Relaxed structures from a DFT study of gaseous PClBr2; name: dibromochlorophosphine

They can include metastable forms and fragments. An ion may have rearranged or come apart. Learned potentials proposed many of the starting structures.

The neutral form of PClBr2 (2 Br, 1 Cl and 1 P atoms, singlet), relaxed in ωB97X-D3(BJ):
4
pbc="F F F"
P -0.682 -0.198 0.225
Cl -0.649 1.171 -1.285
Br 0.676 0.769 1.671
Br 0.655 -1.742 -0.611

The cation of PClBr2 (2 Br, 1 Cl and 1 P atoms, charge +1, doublet), relaxed in ωB97X-D3(BJ):
4
pbc="F F F"
P -0.414 -0.107 0.159
Cl -0.796 1.173 -1.26
Br 0.71 0.779 1.707
Br 0.5 -1.845 -0.606

The anion of PClBr2 (2 Br, 1 Cl and 1 P atoms, charge -1, doublet), relaxed in ωB97X-D3(BJ):
4
pbc="F F F"
P -0.017 -0.323 0.353
Cl -0.619 1.046 -1.064
Br 0.51 1.467 2.038
Br 0.126 -2.19 -1.328
